Relaxed structures from a DFT study of Ti(CH3C(CH2)CH3)Cl3 adsorbed on Al-terminated γ-TiAl(110)

They can include metastable forms and reference structures, such as a clean host or a free molecule. Learned potentials proposed many of the starting structures, and made any amorphous part.

A slab (Al48C4Cl3H8Ti37), relaxed in rev-vdW-DF2 with the first 48 atoms held:
100
Lattice="12.1905 0 0 -4.0635 11.2331 0 0 0 27.5" pbc="T T F"
Al 0 1.404 6
Al 4.064 1.404 6
Al 8.127 1.404 6
Al 0 4.212 6
Al 4.064 4.212 6
Al 8.127 4.212 6
Al 0 7.021 6
Al 4.064 7.021 6
Al 8.127 7.021 6
Al 0 9.829 6
Al 4.064 9.829 6
Al 8.127 9.829 6
Ti 2.032 0 7.404
Ti 6.095 0 7.404
Ti 10.159 0 7.404
Ti 2.032 2.808 7.404
Ti 6.095 2.808 7.404
Ti 10.159 2.808 7.404
Ti -2.032 5.617 7.404
Ti 2.032 5.617 7.404
Ti 6.095 5.617 7.404
Ti -2.032 8.425 7.404
Ti 2.032 8.425 7.404
Ti 6.095 8.425 7.404
Al 0 1.404 8.808
Al 4.064 1.404 8.808
Al 8.127 1.404 8.808
Al 0 4.212 8.808
Al 4.064 4.212 8.808
Al 8.127 4.212 8.808
Al 0 7.021 8.808
Al 4.064 7.021 8.808
Al 8.127 7.021 8.808
Al 0 9.829 8.808
Al 4.064 9.829 8.808
Al 8.127 9.829 8.808
Ti 2.032 0 10.212
Ti 6.095 0 10.212
Ti 10.159 0 10.212
Ti 2.032 2.808 10.212
Ti 6.095 2.808 10.212
Ti 10.159 2.808 10.212
Ti -2.032 5.617 10.212
Ti 2.032 5.617 10.212
Ti 6.095 5.617 10.212
Ti -2.032 8.425 10.212
Ti 2.032 8.425 10.212
Ti 6.095 8.425 10.212
Al -0.003 1.407 11.622
Al 8.132 1.418 11.611
Al 0.005 4.218 11.621
Al 4.059 4.213 11.621
Al 8.124 4.22 11.637
Al 0.008 7.039 11.637
Al 4.058 7.031 11.639
Al 8.119 7.007 11.632
Al 0.009 9.817 11.635
Al 4.071 9.82 11.621
Al 8.115 9.831 11.619
Al 4.065 1.389 11.652
Ti 10.147 0.005 13.042
Ti 2.031 2.811 13.022
Ti 6.081 2.813 13.029
Ti 10.173 2.825 13.03
Ti 2.031 5.641 13.034
Ti -2.102 8.423 13.041
Ti 6.122 8.417 13.039
Ti -2.067 11.207 13.007
Ti 2.09 11.216 12.996
Ti -2.005 5.634 13.055
Ti 6.05 5.628 13.069
Ti 2.07 8.441 13.172
Al 0.015 1.401 14.347
Al 8.123 1.445 14.317
Al 0.02 4.202 14.341
Al 4.045 4.196 14.332
Al 8.123 4.228 14.345
Al 8.114 7.006 14.386
Al -0.029 9.811 14.447
Al 8.11 9.837 14.381
Al 4.045 1.4 14.529
Al -0.048 7.014 14.455
Al 4.091 7.021 14.528
Al 4.149 9.858 14.451
Ti 1.941 8.619 15.899
C 4.114 0.563 16.466
C 0.237 10.255 16.499
H 1.935 0.412 16.695
H 6.229 1.153 16.66
Cl 3.659 10.11 16.747
Cl 3.539 6.888 16.783
Cl 0.244 7.115 16.786
H -0.7 9.774 16.833
H 2.593 2.011 17.116
C 2.793 0.927 17.156
C 5.263 1.3 17.16
H 5.072 2.386 17.198
H 0.965 9.991 17.307
H 2.83 0.631 18.223
H 5.369 0.942 18.205

A slab (Al48C4Cl3H8Ti37), relaxed in rev-vdW-DF2 with the first 48 atoms held:
100
Lattice="12.1905 0 0 -4.0635 11.2331 0 0 0 27.5" pbc="T T F"
Al 0 1.404 6
Al 4.064 1.404 6
Al 8.127 1.404 6
Al 0 4.212 6
Al 4.064 4.212 6
Al 8.127 4.212 6
Al 0 7.021 6
Al 4.064 7.021 6
Al 8.127 7.021 6
Al 0 9.829 6
Al 4.064 9.829 6
Al 8.127 9.829 6
Ti 2.032 0 7.404
Ti 6.095 0 7.404
Ti 10.159 0 7.404
Ti 2.032 2.808 7.404
Ti 6.095 2.808 7.404
Ti 10.159 2.808 7.404
Ti -2.032 5.617 7.404
Ti 2.032 5.617 7.404
Ti 6.095 5.617 7.404
Ti -2.032 8.425 7.404
Ti 2.032 8.425 7.404
Ti 6.095 8.425 7.404
Al 0 1.404 8.808
Al 4.064 1.404 8.808
Al 8.127 1.404 8.808
Al 0 4.212 8.808
Al 4.064 4.212 8.808
Al 8.127 4.212 8.808
Al 0 7.021 8.808
Al 4.064 7.021 8.808
Al 8.127 7.021 8.808
Al 0 9.829 8.808
Al 4.064 9.829 8.808
Al 8.127 9.829 8.808
Ti 2.032 0 10.212
Ti 6.095 0 10.212
Ti 10.159 0 10.212
Ti 2.032 2.808 10.212
Ti 6.095 2.808 10.212
Ti 10.159 2.808 10.212
Ti -2.032 5.617 10.212
Ti 2.032 5.617 10.212
Ti 6.095 5.617 10.212
Ti -2.032 8.425 10.212
Ti 2.032 8.425 10.212
Ti 6.095 8.425 10.212
Al 0.013 1.387 11.642
Al 4.049 1.383 11.641
Al 8.131 1.417 11.642
Al 0.001 4.214 11.618
Al 4.062 4.212 11.615
Al 8.128 4.201 11.643
Al -0.006 7.029 11.618
Al 4.066 7.029 11.626
Al 8.13 7.015 11.628
Al 4.067 9.834 11.632
Al 8.135 9.831 11.645
Al -0.011 9.837 11.661
Ti 10.145 0.014 13.049
Ti 2.028 2.796 12.999
Ti -2.03 5.613 13.036
Ti 2.043 5.625 13.006
Ti 6.081 5.604 13.033
Ti 2.03 8.447 13.043
Ti 6.101 8.43 13.038
Ti 6.13 0.011 13.051
Ti 6.042 2.788 13.066
Ti 10.222 2.796 13.078
Ti -2.034 8.438 13.094
Ti -2.05 11.19 13.173
Al 0.034 4.235 14.334
Al 4.031 4.23 14.334
Al 8.122 4.191 14.35
Al 0.015 7.002 14.302
Al 4.061 7.037 14.348
Al 8.112 6.986 14.334
Al 8.134 1.418 14.389
Al 4.071 9.833 14.389
Al 0.032 1.411 14.549
Al 4.044 1.412 14.504
Al 8.061 9.809 14.507
Al 0.059 9.84 14.568
Ti -1.9 10.899 16.21
H 0.595 8.782 16.501
H -1.474 7.426 16.738
C 0.06 9.719 16.737
Cl 0.505 1.594 16.788
Cl 3.755 1.575 16.782
Cl 8.109 9.687 16.781
H 0.774 10.44 17.155
C -1.163 9.429 17.515
C -1.519 7.973 17.695
H -2.533 7.846 18.099
H 2.184 0.096 18.44
H -0.811 7.485 18.391
C -1.466 10.323 18.703
H -2.227 9.863 19.348
H -0.561 10.555 19.292

A slab (Al48C4Cl3H8Ti37), relaxed in rev-vdW-DF2 with the first 48 atoms held:
100
Lattice="12.1905 0 0 -4.0635 11.2331 0 0 0 27.5" pbc="T T F"
Al 0 1.404 6
Al 4.064 1.404 6
Al 8.127 1.404 6
Al 0 4.212 6
Al 4.064 4.212 6
Al 8.127 4.212 6
Al 0 7.021 6
Al 4.064 7.021 6
Al 8.127 7.021 6
Al 0 9.829 6
Al 4.064 9.829 6
Al 8.127 9.829 6
Ti 2.032 0 7.404
Ti 6.095 0 7.404
Ti 10.159 0 7.404
Ti 2.032 2.808 7.404
Ti 6.095 2.808 7.404
Ti 10.159 2.808 7.404
Ti -2.032 5.617 7.404
Ti 2.032 5.617 7.404
Ti 6.095 5.617 7.404
Ti -2.032 8.425 7.404
Ti 2.032 8.425 7.404
Ti 6.095 8.425 7.404
Al 0 1.404 8.808
Al 4.064 1.404 8.808
Al 8.127 1.404 8.808
Al 0 4.212 8.808
Al 4.064 4.212 8.808
Al 8.127 4.212 8.808
Al 0 7.021 8.808
Al 4.064 7.021 8.808
Al 8.127 7.021 8.808
Al 0 9.829 8.808
Al 4.064 9.829 8.808
Al 8.127 9.829 8.808
Ti 2.032 0 10.212
Ti 6.095 0 10.212
Ti 10.159 0 10.212
Ti 2.032 2.808 10.212
Ti 6.095 2.808 10.212
Ti 10.159 2.808 10.212
Ti -2.032 5.617 10.212
Ti 2.032 5.617 10.212
Ti 6.095 5.617 10.212
Ti -2.032 8.425 10.212
Ti 2.032 8.425 10.212
Ti 6.095 8.425 10.212
Al 0.001 1.412 11.623
Al 4.065 1.408 11.639
Al 8.131 1.406 11.618
Al -0.008 4.235 11.643
Al 4.07 4.194 11.63
Al 8.135 4.218 11.634
Al -0.014 7.012 11.65
Al 4.073 7.019 11.613
Al 8.117 7.013 11.617
Al 4.066 9.834 11.618
Al 8.127 9.836 11.614
Al -0.005 9.816 11.663
Ti 2.033 0 13.041
Ti 6.104 0.011 13.035
Ti 10.158 0.017 13.016
Ti 10.161 2.835 13.033
Ti 6.07 5.597 13.019
Ti -2.104 8.399 13.024
Ti 2.077 8.402 13.009
Ti 6.091 8.43 13.018
Ti 1.999 2.825 13.057
Ti 6.156 2.818 13.068
Ti 2.112 5.609 13.051
Ti 10.093 5.638 13.171
Al -0.015 1.403 14.346
Al 4.07 1.426 14.34
Al 8.138 1.383 14.342
Al 4.065 9.828 14.343
Al 8.124 9.853 14.33
Al 4.085 4.194 14.381
Al 0.07 6.981 14.443
Al 4.103 7.021 14.371
Al 0.049 4.222 14.467
Al 8.107 4.203 14.537
Al 7.985 7.05 14.456
Al 0.077 9.86 14.541
Ti -1.982 5.876 15.896
H -1.798 7.931 16.2
C -0.722 7.656 16.332
C -0.025 9.026 16.449
H 1.991 8.159 16.507
Cl 8.728 4.033 16.775
Cl -0.199 4.423 16.782
Cl 8.206 7.166 16.768
H -1.873 10.143 16.894
C 1.359 8.859 17.076
H 1.894 9.821 17.134
H -0.628 7.107 17.306
C -0.874 9.962 17.323
H -0.38 10.941 17.447
H 1.265 8.464 18.107
H -1.014 9.529 18.333

A slab (Al48C4Cl3H8Ti37, net moment 0.3 μB), relaxed in rev-vdW-DF2 with the first 48 atoms held:
100
Lattice="12.1905 0 0 -4.0635 11.2331 0 0 0 27.5" pbc="T T F"
Al 0 1.404 6
Al 4.064 1.404 6
Al 8.127 1.404 6
Al 0 4.212 6
Al 4.064 4.212 6
Al 8.127 4.212 6
Al 0 7.021 6
Al 4.064 7.021 6
Al 8.127 7.021 6
Al 0 9.829 6
Al 4.064 9.829 6
Al 8.127 9.829 6
Ti 2.032 0 7.404
Ti 6.095 0 7.404
Ti 10.159 0 7.404
Ti 2.032 2.808 7.404
Ti 6.095 2.808 7.404
Ti 10.159 2.808 7.404
Ti -2.032 5.617 7.404
Ti 2.032 5.617 7.404
Ti 6.095 5.617 7.404
Ti -2.032 8.425 7.404
Ti 2.032 8.425 7.404
Ti 6.095 8.425 7.404
Al 0 1.404 8.808
Al 4.064 1.404 8.808
Al 8.127 1.404 8.808
Al 0 4.212 8.808
Al 4.064 4.212 8.808
Al 8.127 4.212 8.808
Al 0 7.021 8.808
Al 4.064 7.021 8.808
Al 8.127 7.021 8.808
Al 0 9.829 8.808
Al 4.064 9.829 8.808
Al 8.127 9.829 8.808
Ti 2.032 0 10.212
Ti 6.095 0 10.212
Ti 10.159 0 10.212
Ti 2.032 2.808 10.212
Ti 6.095 2.808 10.212
Ti 10.159 2.808 10.212
Ti -2.032 5.617 10.212
Ti 2.032 5.617 10.212
Ti 6.095 5.617 10.212
Ti -2.032 8.425 10.212
Ti 2.032 8.425 10.212
Ti 6.095 8.425 10.212
Al 0.008 1.39 11.626
Al 4.062 1.407 11.637
Al 8.124 1.422 11.648
Al 0.012 4.223 11.622
Al 4.059 4.205 11.628
Al 0.003 7.026 11.632
Al 4.066 7.024 11.62
Al 8.121 7.008 11.63
Al 0.002 9.83 11.627
Al 4.064 9.841 11.629
Al 8.126 9.826 11.635
Al 8.12 4.201 11.654
Ti 2.004 2.804 13.026
Ti 10.254 2.81 13.036
Ti -2.016 5.605 13.041
Ti 2.05 5.627 13.039
Ti -2.043 8.415 13.041
Ti 2.042 8.448 13.031
Ti 6.097 8.416 13.032
Ti 6.095 0.034 13.071
Ti 10.15 0.02 13.057
Ti 6.082 5.585 13.059
Ti -2.011 11.228 13.055
Ti 6.022 2.801 13.169
Al 0.014 7.022 14.35
Al 4.049 7.051 14.327
Al -0.009 9.804 14.34
Al 4.073 9.833 14.346
Al 0.019 1.391 14.387
Al 0.034 4.226 14.376
Al 3.961 4.244 14.448
Al 8.178 4.207 14.372
Al 8.125 7.007 14.351
Al 8.124 9.828 14.358
Al 3.967 1.38 14.517
Al 8.219 1.426 14.469
Ti 6.05 2.826 15.854
Cl 4.702 4.569 16.733
Cl 4.459 1.228 16.82
Cl 7.848 1.505 16.795
H 9.74 5.364 16.887
H 7.544 6.837 17.03
C 9.61 5.113 17.956
H 9.972 4.089 18.117
C 7.568 6.623 18.117
C 8.177 5.277 18.377
H -1.931 5.808 18.515
H 6.54 6.695 18.493
H 8.173 7.425 18.573
C 7.489 4.288 18.967
H 7.948 3.319 19.171
H 6.457 4.429 19.294

A slab (Al48C4Cl3H8Ti37), relaxed in rev-vdW-DF2 with the first 48 atoms held:
100
Lattice="12.1905 0 0 -4.0635 11.2331 0 0 0 27.5" pbc="T T F"
Al 0 1.404 6
Al 4.064 1.404 6
Al 8.127 1.404 6
Al 0 4.212 6
Al 4.064 4.212 6
Al 8.127 4.212 6
Al 0 7.021 6
Al 4.064 7.021 6
Al 8.127 7.021 6
Al 0 9.829 6
Al 4.064 9.829 6
Al 8.127 9.829 6
Ti 2.032 0 7.404
Ti 6.095 0 7.404
Ti 10.159 0 7.404
Ti 2.032 2.808 7.404
Ti 6.095 2.808 7.404
Ti 10.159 2.808 7.404
Ti -2.032 5.617 7.404
Ti 2.032 5.617 7.404
Ti 6.095 5.617 7.404
Ti -2.032 8.425 7.404
Ti 2.032 8.425 7.404
Ti 6.095 8.425 7.404
Al 0 1.404 8.808
Al 4.064 1.404 8.808
Al 8.127 1.404 8.808
Al 0 4.212 8.808
Al 4.064 4.212 8.808
Al 8.127 4.212 8.808
Al 0 7.021 8.808
Al 4.064 7.021 8.808
Al 8.127 7.021 8.808
Al 0 9.829 8.808
Al 4.064 9.829 8.808
Al 8.127 9.829 8.808
Ti 2.032 0 10.212
Ti 6.095 0 10.212
Ti 10.159 0 10.212
Ti 2.032 2.808 10.212
Ti 6.095 2.808 10.212
Ti 10.159 2.808 10.212
Ti -2.032 5.617 10.212
Ti 2.032 5.617 10.212
Ti 6.095 5.617 10.212
Ti -2.032 8.425 10.212
Ti 2.032 8.425 10.212
Ti 6.095 8.425 10.212
Al 4.066 1.409 11.632
Al 8.135 1.406 11.645
Al -0.015 4.192 11.641
Al 4.068 4.226 11.642
Al 8.14 4.196 11.642
Al -0.001 7.02 11.615
Al 4.065 7.009 11.643
Al 8.128 7.023 11.618
Al 0.002 9.837 11.626
Al 4.067 9.823 11.628
Al 8.121 9.837 11.618
Al -0.01 1.412 11.661
Ti 2.03 0.023 13.043
Ti 6.101 0.006 13.038
Ti 6.081 2.823 13.05
Ti 10.155 5.604 12.999
Ti -2.021 8.434 13.006
Ti 2.017 8.413 13.033
Ti 6.097 8.421 13.037
Ti 10.157 0.013 13.094
Ti 2.066 2.819 13.051
Ti 1.978 5.596 13.066
Ti 6.158 5.604 13.078
Ti 10.141 2.765 13.173
Al -0.032 7.038 14.334
Al 8.162 7.044 14.334
Al -0.002 9.845 14.348
Al 4.049 9.794 14.333
Al 8.142 9.81 14.302
Al 4.071 1.409 14.389
Al 4.07 4.226 14.389
Al 4.059 6.999 14.35
Al 8.061 1.384 14.506
Al -0.019 4.22 14.504
Al 8.159 4.22 14.549
Al 0.059 1.415 14.569
Ti 10.29 2.475 16.21
H 0.594 0.357 16.503
C 0.059 1.294 16.739
H 6.642 10.237 16.738
Cl 8.109 1.264 16.78
Cl -0.308 4.383 16.782
Cl 8.633 4.404 16.788
H 0.774 2.015 17.156
C 11.025 1.005 17.516
C 6.605 10.783 17.695
H 5.593 10.658 18.107
H 10.322 2.91 18.441
H 7.317 10.292 18.386
C 10.723 1.9 18.704
H 9.954 1.445 19.342
H -0.563 2.121 19.299
